Relaxed structures: amorphous SiO2/HfO2 with an oxide layer of 50% Ca and 50% Mo

Each slab has the added oxide between SiO2 below and HfO2 above. Learned potentials melted, quenched and relaxed it. DFT then relaxed only its middle, for up to 12 steps.

A slab (Ca4Hf24Mo4O112Si24), relaxed in r2SCAN:
168
Lattice="10.5 0 0 0 10.5 0 0 0 30" pbc="T T F"
O 6.755 5.609 5.448
O 3.919 6.022 5.438
O 9.316 6.219 5.455
O 10.026 8.776 5.454
O 8.464 3.611 5.622
O 1.366 6.71 5.621
O 8.96 0.891 5.837
Si 8.218 5.173 6.021
Si 10.4 7.28 6.022
O 2.693 2.35 6.135
Si 5.292 5.45 6.121
O 5.055 3.831 6.189
O 0.951 0.298 6.302
Si 9.948 10.167 6.305
Si 8.991 2.382 6.541
Si 2.692 6.386 6.472
O 4.995 1.237 6.829
Si 4.161 2.634 6.807
O 0.071 2.704 6.814
Si 1.38 1.749 6.9
O 3.12 7.67 7.366
O 5.299 9.043 7.441
O 5.401 6.365 7.488
O 2.547 5.173 7.565
O 8.339 5.241 7.64
O 10.437 7.407 7.653
O 9.418 9.768 7.803
O 8.08 2.36 7.895
Si 5.199 0.071 7.955
Si 4.609 7.704 8.023
O 3.86 3.095 8.329
O 1.715 1.569 8.464
O 6.625 0.3 8.663
Si 9.597 8.398 8.653
O 3.906 0.121 8.934
Si 3.162 4.442 8.893
O 8.208 7.57 8.922
Si 8.342 5.941 9.081
Si 7.593 1.531 9.181
Si 2.419 0.483 9.479
O 4.729 7.769 9.655
O 1.878 4.139 9.832
O 4.211 5.281 9.797
O 1.515 9.666 9.771
O 9.78 5.875 9.865
O 8.843 0.885 9.959
O 7.228 5.262 9.978
O 9.842 8.749 10.176
O 6.821 2.458 10.256
Si 4.383 6.571 10.804
Ca 6.951 8.751 10.765
O 2.711 1.083 10.951
O 0.194 2.496 10.978
Si 1.191 3.736 11.231
Si 0.646 9.194 11.193
Si 9.623 1.33 11.332
Si 10.054 6.261 11.446
Si 7.125 5.56 11.577
O 5.88 6.606 11.606
O 3.259 6.761 11.848
O 10.343 0.006 11.872
Si 7.028 2.605 11.883
O 0.411 7.58 11.89
O 0.38 4.963 11.951
O 8.488 6.353 12.03
O 4.568 10.06 12.133
Si 3.038 0.108 12.22
O 2.002 9.359 12.24
O 8.506 2.055 12.266
O 2.367 3.352 12.287
O 6.892 4.169 12.314
O 7.107 9.948 12.474
O 5.857 1.819 12.626
Si 5.828 0.214 13.002
O 2.955 1.038 13.542
Ca 2.238 7.376 13.732
Mo 2.719 2.945 14.065
O 3.283 4.58 14.503
O 5.473 0.222 14.579
O 1.202 2.721 14.828
O 3.347 9.181 14.773
O 0.749 6.141 15.146
O 3.928 2.338 15.403
Mo 3.823 0.151 15.556
O 7.558 2.149 15.961
O 9.93 0.681 16.065
O 6.141 4.466 16.096
O 10.071 3.868 16.261
O 2.083 0.685 16.395
Hf 4.204 4.312 16.449
Mo 0.047 5.578 16.636
O 3.896 6.189 16.598
O 9.065 6.476 16.812
O 2.009 8.323 16.769
O 7.569 9.805 16.829
Mo 8.325 0.874 16.87
Hf 0.708 2.211 16.948
O 4.521 10.252 17.046
O 2.248 3.56 17.442
Ca 7.206 7.599 17.367
Hf 6.971 3.6 17.63
O 1.32 6.077 17.89
Hf 1.418 9.761 17.903
Hf 3.135 7.302 18.04
O 9.389 1.827 18.163
O 6.82 1.634 18.331
O 5.076 3.901 18.316
O 5.143 7.804 18.414
O 10.182 8.983 18.443
O 10.284 4.339 18.671
O 1.213 1.273 18.815
O 7.635 4.915 18.95
O 2.751 9.127 19.174
Hf 1.739 4.323 19.264
O 3.149 5.78 19.552
O 7.626 8.039 19.613
O 8.456 0.017 20.215
Hf 10.042 1.368 20.167
O 3.118 3.236 20.228
Hf 9.166 4.658 20.241
Hf 5.767 8.213 20.173
Hf 9.51 8.526 20.209
Hf 6.929 1.321 20.281
Hf 4.667 4.544 20.251
Ca 3.099 0.915 20.436
O 8.417 2.703 20.493
O 10.123 6.541 20.584
O 5.635 10.197 20.733
O 5.749 2.927 20.833
O 0.431 3.199 20.771
O 5.606 6.352 20.84
O 0.408 10.082 20.834
O 4.314 1.279 22.431
O 9.564 1.284 22.428
O 4.318 4.78 22.431
O 9.567 4.785 22.43
O 4.32 8.285 22.434
O 9.571 8.277 22.432
O 1.589 1.279 22.624
O 6.838 1.28 22.628
O 1.593 4.78 22.627
O 6.842 4.781 22.625
O 1.597 8.279 22.625
O 6.845 8.278 22.627
Hf 0.475 3.03 22.912
Hf 5.724 3.03 22.915
Hf 0.477 6.53 22.915
Hf 5.728 6.529 22.916
Hf 0.477 10.027 22.911
Hf 5.725 10.028 22.916
Hf 3.06 1.278 24.014
Hf 8.309 1.28 24.013
Hf 3.06 4.777 24.015
Hf 8.312 4.78 24.014
Hf 3.063 8.278 24.016
Hf 8.314 8.278 24.015
O 1.911 3.027 24.441
O 4.351 3.029 24.383
O 7.161 3.031 24.442
O 9.602 3.032 24.381
O 1.914 6.529 24.445
O 4.355 6.527 24.384
O 7.165 6.529 24.444
O 9.605 6.529 24.387
O 1.913 10.027 24.441
O 4.355 10.03 24.389
O 7.163 10.028 24.442
O 9.604 10.031 24.379

A slab (Ca4Hf24Mo4O112Si24), relaxed in r2SCAN:
168
Lattice="10.5 0 0 0 10.5 0 0 0 30" pbc="T T F"
O 9.346 1.275 5.442
O 10.116 6.56 5.427
O 10.09 9.16 5.358
O 9.196 4.045 5.573
O 2.081 8.043 5.667
Si 0.441 7.893 5.939
O 7.469 5.895 6.108
Si 9.2 10.285 6.134
Si 9.087 5.543 6.219
O 7.614 9.796 6.23
O 4.703 9.292 6.258
O 5.853 1.203 6.424
Si 9.341 2.633 6.363
O 4.55 5.86 6.414
Si 3.198 8.731 6.739
Si 6.062 10.117 6.769
O 5.995 3.833 6.885
Si 6.083 5.442 6.881
O 8.076 2.392 7.342
O 0.166 2.857 7.265
O 2.293 9.936 7.334
Si 6.465 2.39 7.367
O 10.027 10.475 7.539
Si 3.392 6.002 7.616
O 0.282 7.858 7.581
O 1.754 5.787 7.682
O 9.614 5.577 7.795
O 3.493 7.612 7.892
Si 1.002 10.329 8.233
O 6.267 6.156 8.324
Si 0.398 6.431 8.391
O 6.15 9.936 8.386
O 3.85 4.76 8.585
O 1.461 1.271 8.815
Si 0.568 2.601 8.807
O 6.029 2.026 8.885
Si 5.666 0.5 9.497
O 1.618 3.66 9.488
O 0.947 9.476 9.604
O 9.716 2.724 9.726
O 4.164 0.31 9.821
Si 3.08 4.221 9.918
O 0.459 6.844 9.943
Si 6.141 6.223 9.963
O 4.988 7.279 10.334
O 4.022 3.031 10.591
Si 1.111 8.212 10.583
O 6.716 0.296 10.722
O 5.56 4.923 10.745
O 7.12 2.998 10.806
O 7.557 6.353 10.771
O 2.917 5.515 10.869
Si 8.734 2.906 11.016
O 2.644 8.085 10.986
Si 5.572 3.382 11.134
Ca 2.704 0.682 11.256
Si 3.727 6.903 11.342
O 8.89 1.491 11.819
O 9.044 4.334 11.769
O 0.367 8.728 11.917
Si 7.689 0.386 11.974
Si 8.225 5.713 12.137
O 8.321 9.414 12.197
O 1.289 2.26 12.325
O 9.231 6.893 12.594
Si 9.496 8.459 12.699
O 5.431 3.062 12.752
O 4.137 6.793 12.843
O 4.125 0.754 12.887
O 6.847 0.843 13.276
Si 5.359 1.512 13.437
O 7.287 5.458 13.485
Mo 1.312 2.798 13.988
Ca 4.486 5.069 13.999
O 2.254 4.262 14.172
O 9.758 8.879 14.262
O 10.192 2.82 14.694
O 2.184 1.556 14.974
O 9.576 5.584 15.003
O 5.376 1.781 15.061
Mo 7.933 5.595 15.372
O 2.019 9.059 15.431
Mo 0.346 9.175 15.713
O 5.595 5.673 15.833
Ca 8.732 1.802 16.168
O 7.796 7.119 16.191
O 6.95 10.309 16.2
O 0.204 0.346 16.328
O 7.818 4.092 16.445
O 4.074 10.24 16.521
Mo 5.583 0.814 16.65
Hf 2.43 0.884 16.84
O 10.448 8.095 17.033
O 3.957 2.168 17.226
Si 5.339 6.16 17.328
O 6.637 2.066 17.458
O 5.122 7.76 17.646
Ca 7.346 8.706 17.956
O 4.155 5.332 18.096
O 1.721 2.141 18.369
O 9.153 2.29 18.363
O 6.567 5.767 18.402
O 2.141 10.111 18.49
Hf 7.441 3.646 18.581
O 9.21 10.06 18.599
O 5.43 10.44 18.598
Hf 3.517 3.437 18.729
O 9.21 4.774 18.708
O 1.805 4.665 18.761
O 2.058 7.66 18.794
Hf 3.787 8.732 18.914
Hf 0.211 3.407 19.119
Hf 0.091 8.561 19.122
O 5.497 3.523 19.343
O 8.774 7.616 19.281
Hf 8.96 0.782 20.114
O 7.386 2.112 20.135
Hf 1.995 0.776 20.213
O 3.685 1.9 20.165
Hf 5.39 5.492 20.155
Hf 2.139 6.126 20.155
O 4.119 7.135 20.175
Hf 5.676 1.041 20.277
Hf 9.13 5.985 20.284
O 0.246 1.91 20.471
O 0.37 7.098 20.515
O 3.678 9.856 20.645
O 3.616 4.62 20.685
O 7.329 4.894 20.661
O 0.338 9.878 20.658
O 7.223 10.127 20.687
O 0.235 4.625 20.752
O 2.008 0.599 22.336
O 5.519 0.594 22.34
O 9.019 0.599 22.338
O 2.003 5.847 22.333
O 5.519 5.844 22.335
O 9.007 5.849 22.336
O 2.008 3.323 22.527
O 5.511 3.318 22.524
O 9.009 3.322 22.529
O 2.013 8.574 22.522
O 5.516 8.571 22.528
O 9.014 8.572 22.533
Hf 0.257 4.442 22.817
Hf 3.76 4.437 22.814
Hf 7.26 4.441 22.819
Hf 0.264 9.694 22.82
Hf 3.764 9.69 22.819
Hf 7.267 9.689 22.822
Hf 2.009 1.857 23.918
Hf 5.512 1.856 23.919
Hf 9.011 1.856 23.919
Hf 2.01 7.107 23.913
Hf 5.513 7.103 23.916
Hf 9.013 7.104 23.92
O 0.264 0.565 24.293
O 3.761 0.565 24.287
O 7.268 0.566 24.291
O 0.259 3.008 24.346
O 3.76 3.006 24.344
O 7.257 3.007 24.348
O 0.258 5.815 24.288
O 3.761 5.814 24.279
O 7.262 5.814 24.292
O 0.267 8.257 24.346
O 3.761 8.254 24.345
O 7.261 8.256 24.35

A slab (Ca4Hf24Mo4O112Si24), relaxed in r2SCAN:
168
Lattice="10.5 0 0 0 10.5 0 0 0 30" pbc="T T F"
O 8.869 8.301 5.395
O 10.175 5.834 5.516
O 6.502 7.397 5.642
O 6.655 10.052 5.645
O 0.759 0.532 5.652
O 0.396 3.266 5.698
O 6.299 2.237 5.781
O 8.28 4 5.796
O 0.887 8.255 5.957
Si 7.415 8.677 6.039
Si 10.03 7.358 6.082
Si 9.808 4.388 6.19
O 5.803 4.938 6.194
Si 6.811 3.659 6.388
Si 0.844 1.93 6.503
Si 6.358 0.833 6.626
Si 0.954 9.727 6.638
Si 6.037 6.415 6.837
O 2.39 1.992 7.066
O 4.859 0.7 7.342
O 2.43 9.941 7.306
O 7.738 0.859 7.524
O 4.779 7.23 7.479
O 9.678 7.114 7.646
O 10.222 1.77 7.702
O 7.6 8.695 7.681
O 10.159 9.803 7.66
Si 3.263 0.778 7.776
O 9.866 4.404 7.805
O 6.827 3.411 7.984
O 7.197 6.24 7.996
Si 9.21 0.554 8.171
Si 8.287 7.394 8.414
O 2.878 5.903 8.546
O 4.265 3.652 8.803
Si 3.914 7.117 8.822
Si 5.827 3.376 9.242
O 1.592 3.864 9.219
Si 10.479 4.083 9.266
O 3.18 0.965 9.357
Si 3.024 4.518 9.371
O 3.048 8.353 9.371
O 8.952 0.347 9.751
O 4.991 6.816 10.005
O 8.468 7.683 9.981
O 5.995 2.033 10.098
O 10.024 5.421 10.102
O 0.528 8.438 10.169
O 10.031 2.902 10.274
O 6.203 4.554 10.278
Si 2.093 8.43 10.71
Si 2.858 0.856 10.933
O 3.591 4.82 10.936
Si 5.104 5.522 10.927
Si 9.685 8.121 10.96
Si 8.655 0.347 11.342
O 1.763 1.996 11.32
O 2.263 9.923 11.319
Si 5.815 1.496 11.631
O 7.079 0.443 11.734
O 4.276 0.976 11.718
Si 9.75 5.363 11.695
Si 0.265 2.532 11.79
O 2.312 7.264 11.751
O 9.132 9.353 11.894
O 9.57 1.422 12.127
O 9.957 6.956 12.098
O 8.231 5.104 12.157
O 4.929 8.636 12.24
O 0.28 4.219 12.291
O 5.664 5.853 12.401
O 5.927 2.507 12.879
Si 7.12 5.641 13.188
Ca 2.224 5.707 13.178
O 0.882 2.121 13.593
O 7.248 7.236 13.671
Mo 5.385 7.906 13.679
O 0.902 9.748 13.911
O 4.12 6.803 14.277
Ca 9.515 8.267 14.266
O 6.944 4.716 14.43
O 10.305 6.037 14.483
Mo 1.104 0.762 14.722
Hf 6.418 2.814 14.806
O 5.337 9.153 14.921
O 8.199 2.218 15.093
O 2.773 0.873 15.444
O 2.154 5.382 15.606
O 10.279 0.735 15.893
O 6.068 1.003 15.95
O 8.143 9.261 15.922
Mo 0.51 5.862 16.096
O 0.189 7.769 16.279
Hf 8.195 0.75 16.418
O 5.554 3.704 16.411
O 3.035 8.755 16.513
Hf 4.365 10.44 16.458
Ca 4.059 6.586 16.625
O 10.024 4.649 16.878
O 6.384 6.532 17.41
Hf 7.229 8.403 17.508
Hf 1.508 8.441 17.682
O 5.368 9.104 17.699
O 8.958 2.257 17.866
O 1.34 6.374 17.988
Hf 6.074 4.449 18.078
O 0.95 10.276 18.188
O 7.628 0.006 18.262
O 4.052 0.621 18.313
O 4.276 5.149 18.521
O 8.036 4.95 18.678
Mo 9.396 3.694 18.853
O 8.469 7.844 18.907
O 6.325 2.705 19.213
O 0.576 4.094 19.189
O 3.317 7.937 19.153
Hf 4.549 9.536 19.536
O 0.741 8.199 19.772
Hf 7.628 1.222 19.884
Ca 4.245 2.144 20.034
Hf 0.826 6.189 19.959
Hf 4.312 6.425 20.076
Hf 7.643 6.583 20.121
O 5.842 7.896 20.064
Hf 0.737 10.138 20.081
O 8.936 2.899 20.346
O 5.928 0.261 20.536
O 6.035 5.337 20.524
O 9.375 0.17 20.556
O 2.55 5.502 20.636
O 9.48 5.677 20.584
O 2.699 10.46 20.555
O 0.74 1.425 22.217
O 4.244 1.42 22.216
O 7.748 1.424 22.22
O 0.744 6.676 22.229
O 4.246 6.671 22.225
O 7.752 6.673 22.224
O 0.747 4.148 22.424
O 4.244 4.144 22.414
O 7.749 4.147 22.419
O 0.748 9.395 22.416
O 4.249 9.393 22.41
O 7.752 9.396 22.414
Hf 2.498 0.01 22.696
Hf 6 0.011 22.7
Hf 9.499 0.015 22.702
Hf 2.497 5.262 22.712
Hf 5.996 5.261 22.705
Hf 9.498 5.264 22.713
Hf 0.746 2.673 23.806
Hf 4.244 2.673 23.802
Hf 7.746 2.675 23.806
Hf 0.749 7.929 23.811
Hf 4.25 7.927 23.806
Hf 7.751 7.927 23.807
O 2.494 1.379 24.167
O 5.996 1.38 24.172
O 9.496 1.382 24.177
O 2.498 3.821 24.239
O 5.993 3.821 24.229
O 9.496 3.824 24.239
O 2.498 6.634 24.183
O 6.001 6.631 24.177
O 9.498 6.634 24.186
O 2.501 9.076 24.23
O 6 9.073 24.228
O 9.5 9.078 24.234

A slab (Ca4Hf24Mo4O112Si24), relaxed in r2SCAN:
168
Lattice="10.5 0 0 0 10.5 0 0 0 30" pbc="T T F"
O 4.819 0.511 5.456
O 2.461 5.691 5.619
O 5.513 8.206 5.607
O 1.726 8.403 5.723
O 7.354 10.024 5.723
O 10.147 10.12 5.696
O 2.208 0.648 5.784
O 3.628 3.132 5.81
O 5.112 5.533 5.796
O 7.657 6.452 5.761
O 10.402 6.494 5.989
Si 3.611 1.467 6.132
Si 5.764 9.775 6.051
Si 3.704 4.766 6.222
Si 6.106 6.777 6.199
Si 1.202 9.896 6.202
Si 1.471 6.856 6.257
Si 8.765 9.824 6.54
Si 8.962 6.721 6.731
O 8.879 8.307 7.136
O 8.666 0.412 7.73
O 3.866 1.414 7.733
O 5.441 9.821 7.658
O 3.632 4.993 7.843
O 6.324 6.992 7.805
O 1.096 9.805 7.806
O 8.414 3.063 7.878
O 1.766 6.825 7.866
O 8.94 5.704 8.011
Si 5.03 0.634 8.549
Si 7.987 1.631 8.527
O 6.371 1.542 8.6
Si 3.048 6.274 8.687
Si 8.961 4.293 8.808
O 4.09 7.516 8.886
Si 1.189 0.089 9.233
O 0.04 3.918 9.168
Si 5.592 6.957 9.233
O 1.35 1.718 9.254
O 5.547 5.418 9.83
O 7.885 4.28 10.047
O 2.428 9.965 10.02
O 4.921 10.475 9.991
O 8.455 1.403 10.064
O 10.42 10.167 10.099
Si 0.945 3.003 10.195
O 2.384 6.426 10.193
O 6.219 7.811 10.402
Si 6.371 4.323 10.704
Si 9.058 0.094 10.815
O 8.179 9.27 10.785
O 5.465 2.955 10.885
O 2.17 3.826 10.875
Si 3.723 10.013 10.949
O 0.106 2.473 11.472
Si 2.777 7.145 11.63
O 3.747 8.531 11.627
Si 7.072 8.45 11.604
O 3.742 0.812 11.959
Si 4.693 2.183 12.16
O 6.702 4.738 12.247
O 3.521 5.824 12.27
O 9.271 0.483 12.368
Si 2.673 4.402 12.384
O 7.794 7.207 12.426
O 1.57 7.666 12.549
O 6.226 9.397 12.562
Si 10.338 1.63 12.829
O 3.748 3.276 12.863
O 5.841 1.696 13.171
Si 7.224 5.921 13.278
Ca 10.449 6.355 13.355
O 1.52 4.638 13.461
O 1.084 1.02 13.641
O 9.645 2.513 13.979
Ca 7.521 2.999 13.954
O 8.466 5.221 14.048
Ca 2.095 9.518 14.028
O 5.996 6.218 14.233
Hf 5.817 10.387 14.258
O 10.454 9.053 14.866
O 4.05 10.254 15.018
O 6.301 8.657 15.183
O 7.144 0.919 15.365
O 0.108 6.289 15.508
Hf 0.514 1.977 15.568
Ca 2.052 5.276 15.936
O 4.158 6.67 16.007
Mo 5.84 7.143 15.982
O 2.281 1.516 16.099
O 7.795 3.324 16.206
Hf 9.238 5.125 16.218
O 0.224 3.735 16.329
O 7.451 6.303 16.401
O 5.169 2.654 16.56
Mo 0.011 9.338 16.583
O 10.008 0.587 16.655
O 1.846 9.323 16.714
Mo 6.698 1.987 16.854
Hf 3.501 0.265 17.07
O 9.261 8.286 17.214
O 5.581 0.178 17.5
O 2.965 4.006 17.618
O 5.95 7.896 17.69
O 9.345 5.722 18.107
O 1.389 5.921 18.424
O 7.293 2.057 18.541
Hf 7.825 7.115 18.485
O 3.395 1.499 18.599
O 6.738 5.492 18.739
O 3.642 9.276 18.763
Mo 2.729 4.834 19.109
O 7.696 9.272 19.102
O 0.342 9.468 19.072
O 3.887 6.218 19.246
Hf 5.685 9.46 19.18
Hf 10.439 5.79 19.893
Hf 2.073 9.171 19.981
O 9.076 7.298 20.125
Hf 8.235 2.659 20.244
O 4.08 3.804 20.158
O 9.471 4.077 20.221
Hf 5.543 5.545 20.195
Hf 9.233 9.424 20.32
Hf 3.804 1.772 20.435
O 1.491 4.299 20.426
O 5.434 0.512 20.498
O 9.055 0.831 20.46
O 6.115 7.532 20.472
O 2.041 0.529 20.685
O 6.629 3.841 20.749
O 1.271 7.453 20.67
O 2.722 2.245 22.254
O 7.975 2.246 22.272
O 2.718 5.744 22.253
O 7.97 5.749 22.271
O 2.724 9.258 22.255
O 7.979 9.255 22.272
O 0.193 2.246 22.458
O 5.449 2.248 22.464
O 0.19 5.745 22.454
O 5.444 5.75 22.457
O 0.196 9.247 22.459
O 5.45 9.251 22.463
Hf 1.31 0.498 22.74
Hf 1.306 3.996 22.737
Hf 1.305 7.496 22.736
Hf 6.564 0.499 22.757
Hf 6.56 3.998 22.754
Hf 6.559 7.499 22.755
Hf 3.969 2.247 23.844
Hf 3.968 5.747 23.842
Hf 3.972 9.251 23.843
Hf 9.227 2.243 23.854
Hf 9.224 5.744 23.853
Hf 9.229 9.246 23.855
O 2.679 0.502 24.215
O 7.933 0.498 24.233
O 2.675 3.999 24.211
O 7.929 3.997 24.228
O 2.676 7.5 24.205
O 7.93 7.498 24.228
O 5.119 0.498 24.276
O 10.376 0.495 24.275
O 5.115 4 24.272
O 10.372 3.994 24.272
O 5.115 7.498 24.273
O 10.372 7.492 24.27

A slab (Ca4Hf24Mo4O112Si24), relaxed in r2SCAN:
168
Lattice="10.5 0 0 0 10.5 0 0 0 30" pbc="T T F"
O 3.032 5.545 5.404
O 1.016 7.548 5.438
O 3.666 2.724 5.48
O 10.329 9.98 5.629
O 8.821 7.913 5.705
O 6.169 8.656 5.828
O 4.324 0.111 5.865
O 1.853 0.997 6.011
O 9.912 2.078 6.125
O 6.963 6.157 6.068
Si 2.386 6.914 6.085
O 3.54 8.05 6.066
Si 10.304 8.427 6.107
Si 3.625 4.202 6.17
Si 3.38 1.358 6.332
Si 0.332 0.782 6.447
Si 7.364 7.682 6.372
Si 4.714 9.126 6.41
O 5.187 4.408 6.537
O 7.902 3.769 6.557
O 10.488 4.592 6.849
Si 6.7 4.818 6.914
Si 9.413 3.357 6.992
O 2.556 3.998 7.393
O 1.871 6.428 7.569
O 10.494 8.426 7.737
Si 1.29 4.928 7.805
O 3.558 1.579 7.939
O 7.48 7.823 7.971
O 4.841 9.188 8.011
O 0.295 0.471 8.05
O 6.757 5.049 8.526
O 9.469 2.91 8.553
Si 6.019 8.264 8.787
Si 10.331 9.633 8.826
O 7.734 1.058 9.168
O 4.723 3.605 9.153
Si 3.756 2.313 9.35
O 1.04 4.848 9.391
O 5.388 7.084 9.587
Si 8.414 2.45 9.695
Si 6.016 4.366 9.795
O 9.066 9.491 9.769
O 1.064 9.347 9.882
O 2.28 2.651 9.954
O 6.506 9.315 9.985
O 7.116 3.252 10.204
Si 7.749 10.307 10.179
O 4.369 1.334 10.522
Si 1.811 4.061 10.572
O 8.867 5.282 10.648
O 3.679 9.248 10.838
O 9.228 2.238 11.073
Si 2.025 9.203 11.123
O 3.076 4.749 11.229
O 5.644 5.061 11.228
Si 3.809 0.243 11.558
Ca 5.666 7.845 11.628
O 7.72 0.195 11.744
O 0.702 3.975 11.771
O 2.165 0.208 11.919
O 1.746 7.886 12.004
Mo 9.589 4.8 12.084
Si 4.327 4.987 12.255
O 4.085 6.62 12.573
Mo 8.223 1.738 12.763
O 4.663 0.132 12.901
O 8.525 3.759 13.035
O 9.781 6.353 12.979
Si 2.726 7.314 13.207
O 4.489 4.12 13.532
O 6.767 1.966 13.561
O 9.441 1.209 13.85
O 3.241 8.658 13.927
O 1.988 6.148 13.975
O 5.825 8.609 14.049
Ca 1.232 1.462 14.11
Si 4.548 9.614 14.222
O 1.613 3.517 14.506
Si 9.772 6.704 14.646
O 0.081 8.107 14.753
O 8.212 6.727 14.98
Si 1.546 4.984 15.093
O 10.483 5.446 15.356
Hf 6.474 7.436 15.592
O 4.426 10.431 15.566
O 1.619 10.474 15.64
O 7.467 0.53 15.769
Ca 4.381 3.831 15.842
O 5.055 6.247 16.041
O 2.509 5.176 16.356
Mo 0.67 8.932 16.409
O 2.692 8.431 16.789
O 9.751 9.814 16.836
Hf 3.078 0.151 17.131
O 6.888 8.434 17.143
Mo 7.618 1.351 17.222
O 9.133 2.296 17.19
O 6.29 2.579 17.176
O 3.09 2.137 17.276
O 0.332 7.503 17.357
Hf 3.41 6.684 17.556
O 4.407 4.562 18.206
O 1.37 10.101 18.319
O 7.699 10.451 18.533
O 4.537 10.287 18.578
O 8.012 4.793 18.676
O 4.784 7.408 18.744
Ca 9.277 8.444 18.733
O 0.89 4.03 18.786
Hf 6.034 8.803 18.912
Hf 9.517 3.346 19.022
Hf 2.909 3.362 19
Hf 6.11 3.812 19.073
O 2.205 6.475 19.069
O 7.603 2.348 19.507
O 4.787 2.488 19.795
O 7.406 7.684 19.826
O 2.443 1.632 19.978
O 9.998 1.629 19.966
O 9.924 6.803 20.088
Hf 1.056 0.201 20.201
Hf 1.029 5.571 20.286
Hf 4.265 0.645 20.405
Hf 8.173 0.661 20.43
Hf 8.116 5.939 20.409
O 9.687 9.754 20.699
O 6.218 10.142 20.703
O 2.606 4.327 20.797
O 9.657 4.372 20.802
O 6.425 4.686 20.792
O 2.768 9.783 20.858
O 0.997 0.481 22.469
O 4.504 0.483 22.464
O 8.007 0.477 22.473
O 0.993 5.728 22.47
O 4.502 5.728 22.466
O 7.999 5.727 22.469
O 4.505 8.458 22.649
O 0.997 3.204 22.658
O 4.5 3.206 22.659
O 7.998 3.199 22.659
O 1.001 8.456 22.661
O 8.007 8.453 22.661
Hf 2.754 9.575 22.947
Hf 6.258 9.575 22.948
Hf 2.748 4.324 22.951
Hf 6.251 4.324 22.953
Hf 9.746 4.322 22.951
Hf 9.754 9.576 22.959
Hf 4.501 1.74 24.048
Hf 0.998 6.99 24.05
Hf 4.501 6.993 24.043
Hf 0.999 1.739 24.05
Hf 8 1.739 24.054
Hf 8 6.988 24.051
O 2.756 0.451 24.415
O 6.252 0.452 24.417
O 9.755 0.45 24.43
O 2.749 5.703 24.416
O 6.252 5.702 24.422
O 9.748 5.699 24.422
O 2.749 2.892 24.478
O 6.249 2.893 24.483
O 9.748 2.891 24.479
O 2.755 8.142 24.472
O 6.249 8.143 24.473
O 9.751 8.14 24.486
